Relaxed surfaces of Co2SiP (P21/c)

Miller indices refer to the conventional cell with roughly a = 6.5 Å, b = 5.6 Å, c = 5.0 Å, beta = 90.1°. A slab's termination, or an adsorbate's site, needn't be the most stable one. Unless it was free, the lattice is the bulk crystal's, which may come from another functional.

A (210) slab with H2O added as an adsorbate (Co64H2OP32Si32), relaxed in r2SCAN with the first 64 atoms held:
131
Lattice="9.9817 0 0 0.0134 12.9295 0 0 0 24.3781" pbc="T T F"
P 3.403 10.474 5.866
P 8.394 10.474 5.866
Si 4.071 0.663 6.037
Si 9.062 0.663 6.037
P 4.129 7.254 5.966
P 9.12 7.254 5.966
Si 3.387 3.926 6.11
Si 8.377 3.926 6.11
Co 0.018 5.356 6.594
Co 5.008 5.356 6.594
Co 2.49 8.546 6.658
Co 7.481 8.546 6.658
Co 2.482 2.018 6.842
Co 7.473 2.018 6.842
Co 2.566 5.907 6.792
Co 7.557 5.907 6.792
Co 4.916 9.115 6.834
Co 9.906 9.115 6.834
Co 4.985 11.691 6.838
Co 9.975 11.691 6.838
Co 4.937 2.562 7.022
Co 9.928 2.562 7.022
Co 2.552 12.225 7.089
Co 7.542 12.225 7.089
P 1.581 10.316 7.528
P 6.571 10.316 7.528
P 0.929 0.67 7.554
P 5.919 0.67 7.554
Si 1.528 4.038 7.628
Si 6.519 4.038 7.628
Si 0.921 7.205 7.631
Si 5.912 7.205 7.631
Si 4.032 5.615 8.569
Si 9.023 5.615 8.569
Si 3.463 8.822 8.632
Si 8.454 8.822 8.632
P 3.442 2.483 8.673
P 8.433 2.483 8.673
P 4.06 12.158 8.727
P 9.051 12.158 8.727
Co 0.02 10.306 9.301
Co 5.01 10.306 9.301
Co 2.474 0.624 9.356
Co 7.464 0.624 9.356
Co 0.02 3.731 9.525
Co 5.011 3.731 9.525
Co 2.491 6.95 9.509
Co 7.482 6.95 9.509
Co 2.498 10.805 9.518
Co 7.489 10.805 9.518
Co 4.974 1.07 9.586
Co 9.965 1.07 9.586
Co 2.512 4.195 9.777
Co 7.503 4.195 9.777
Co 4.994 7.436 9.764
Co 9.984 7.436 9.764
P 0.93 5.582 10.39
P 5.92 5.582 10.39
Si 1.562 8.931 10.433
Si 6.553 8.931 10.433
P 1.561 2.311 10.472
P 6.552 2.311 10.472
Si 0.957 12.108 10.533
Si 5.948 12.108 10.533
Si 4.046 10.513 11.345
Si 9.038 10.506 11.346
Si 3.429 0.763 11.444
Si 8.417 0.763 11.443
P 3.432 7.379 11.404
P 8.421 7.379 11.409
P 4.061 4.11 11.485
P 9.05 4.107 11.487
Co 4.987 2.257 12.112
Co 9.979 2.254 12.117
Co 2.478 5.494 12.094
Co 7.469 5.497 12.103
Co 0.017 8.615 12.315
Co 5.009 8.622 12.288
Co 2.501 2.742 12.369
Co 7.49 2.74 12.372
Co 4.971 5.96 12.352
Co 9.96 5.955 12.354
Co 2.506 11.821 12.362
Co 7.494 11.815 12.356
Co 2.521 9.064 12.521
Co 7.506 9.068 12.523
Co 4.982 12.315 12.578
Co 9.975 12.323 12.569
P 0.948 10.471 13.128
P 5.933 10.464 13.149
Si 6.513 0.872 13.245
P 1.55 7.2 13.195
P 6.539 7.21 13.206
Si 1.53 0.876 13.253
Si 0.961 4.077 13.309
Si 5.947 4.077 13.309
Si 4.064 2.481 14.25
Si 3.455 5.646 14.247
Si 9.061 2.497 14.25
Si 8.451 5.66 14.254
P 4.07 9.029 14.323
P 9.033 9.018 14.346
P 8.403 12.317 14.335
P 3.427 12.309 14.35
Co 0.061 7.141 14.846
Co 5.037 7.13 14.847
Co 2.453 10.404 14.776
Co 7.444 10.405 14.789
Co 0.07 0.579 15.041
Co 2.523 7.672 15.02
Co 7.487 7.675 15.048
Co 5.013 10.934 15.042
Co 9.99 10.931 15
Co 5.065 0.577 15.051
Co 2.422 3.78 15.087
Co 7.413 3.787 15.088
Co 2.495 1.132 15.244
Co 7.491 1.153 15.215
Co 4.968 4.335 15.281
Co 9.965 4.343 15.28
Si 1.608 5.778 15.782
Si 6.585 5.766 15.77
Si 0.95 9.034 15.781
P 0.857 2.441 15.923
P 5.849 2.438 15.917
Si 5.903 9.035 15.86
P 1.575 12.123 16.018
P 6.594 12.151 16.021
O 0.831 9.323 17.685
H 1.033 10.28 17.79
H 1.493 8.814 18.178

A (210) slab with NH3 added as an adsorbate (Co64H3NP32Si32), relaxed in r2SCAN with the first 64 atoms held:
132
Lattice="9.9817 0 0 0.0134 12.9295 0 0 0 24.3781" pbc="T T F"
P 3.403 10.474 5.866
P 8.394 10.474 5.866
Si 4.071 0.663 6.037
Si 9.062 0.663 6.037
P 4.129 7.254 5.966
P 9.12 7.254 5.966
Si 3.387 3.926 6.11
Si 8.377 3.926 6.11
Co 0.018 5.356 6.594
Co 5.008 5.356 6.594
Co 2.49 8.546 6.658
Co 7.481 8.546 6.658
Co 2.482 2.018 6.842
Co 7.473 2.018 6.842
Co 2.566 5.907 6.792
Co 7.557 5.907 6.792
Co 4.916 9.115 6.834
Co 9.906 9.115 6.834
Co 4.985 11.691 6.838
Co 9.975 11.691 6.838
Co 4.937 2.562 7.022
Co 9.928 2.562 7.022
Co 2.552 12.225 7.089
Co 7.542 12.225 7.089
P 1.581 10.316 7.528
P 6.571 10.316 7.528
P 0.929 0.67 7.554
P 5.919 0.67 7.554
Si 1.528 4.038 7.628
Si 6.519 4.038 7.628
Si 0.921 7.205 7.631
Si 5.912 7.205 7.631
Si 4.032 5.615 8.569
Si 9.023 5.615 8.569
Si 3.463 8.822 8.632
Si 8.454 8.822 8.632
P 3.442 2.483 8.673
P 8.433 2.483 8.673
P 4.06 12.158 8.727
P 9.051 12.158 8.727
Co 0.02 10.306 9.301
Co 5.01 10.306 9.301
Co 2.474 0.624 9.356
Co 7.464 0.624 9.356
Co 0.02 3.731 9.525
Co 5.011 3.731 9.525
Co 2.491 6.95 9.509
Co 7.482 6.95 9.509
Co 2.498 10.805 9.518
Co 7.489 10.805 9.518
Co 4.974 1.07 9.586
Co 9.965 1.07 9.586
Co 2.512 4.195 9.777
Co 7.503 4.195 9.777
Co 4.994 7.436 9.764
Co 9.984 7.436 9.764
P 0.93 5.582 10.39
P 5.92 5.582 10.39
Si 1.562 8.931 10.433
Si 6.553 8.931 10.433
P 1.561 2.311 10.472
P 6.552 2.311 10.472
Si 0.957 12.108 10.533
Si 5.948 12.108 10.533
Si 4.048 10.512 11.347
Si 9.039 10.506 11.347
Si 3.43 0.762 11.444
Si 8.416 0.762 11.443
P 3.433 7.38 11.404
P 8.422 7.38 11.409
P 4.062 4.11 11.485
P 9.05 4.107 11.486
Co 4.987 2.257 12.111
Co 9.979 2.254 12.118
Co 2.479 5.495 12.092
Co 7.468 5.498 12.098
Co 0.017 8.615 12.32
Co 5.007 8.622 12.293
Co 2.501 2.742 12.368
Co 7.489 2.741 12.371
Co 4.971 5.959 12.352
Co 9.961 5.952 12.35
Co 2.508 11.819 12.365
Co 7.494 11.816 12.356
Co 2.521 9.067 12.525
Co 7.506 9.068 12.525
Co 4.982 12.315 12.579
Co 9.975 12.322 12.568
P 0.951 10.471 13.132
Si 1.533 0.874 13.249
Si 6.51 0.873 13.246
P 1.554 7.199 13.192
P 6.539 7.21 13.205
P 5.933 10.465 13.155
Si 0.963 4.077 13.307
Si 5.948 4.078 13.309
Si 4.065 2.485 14.25
Si 3.451 5.652 14.247
Si 8.442 5.659 14.245
Si 9.057 2.503 14.251
P 4.069 9.033 14.333
P 8.399 12.322 14.332
P 9.04 9.019 14.352
P 3.428 12.307 14.353
Co 0.057 7.131 14.818
Co 5.037 7.133 14.84
Co 2.446 10.404 14.809
Co 7.449 10.406 14.798
Co 0.068 0.587 15.031
Co 2.519 7.675 15.022
Co 7.488 7.678 15.048
Co 9.987 10.942 14.992
Co 5.063 0.58 15.054
Co 2.421 3.785 15.086
Co 7.41 3.792 15.091
Co 5.016 10.934 15.05
Co 2.493 1.137 15.24
Co 7.489 1.156 15.215
Co 4.967 4.342 15.279
Co 9.963 4.35 15.274
Si 1.601 5.787 15.783
Si 6.585 5.773 15.775
Si 0.939 9.024 15.799
P 5.846 2.443 15.919
P 0.856 2.451 15.92
Si 5.907 9.033 15.869
P 1.57 12.136 16.001
P 6.597 12.155 16.026
N 0.427 9.153 17.657
H 9.389 9.179 17.707
H 0.786 10.027 18.043
H 0.761 8.367 18.211
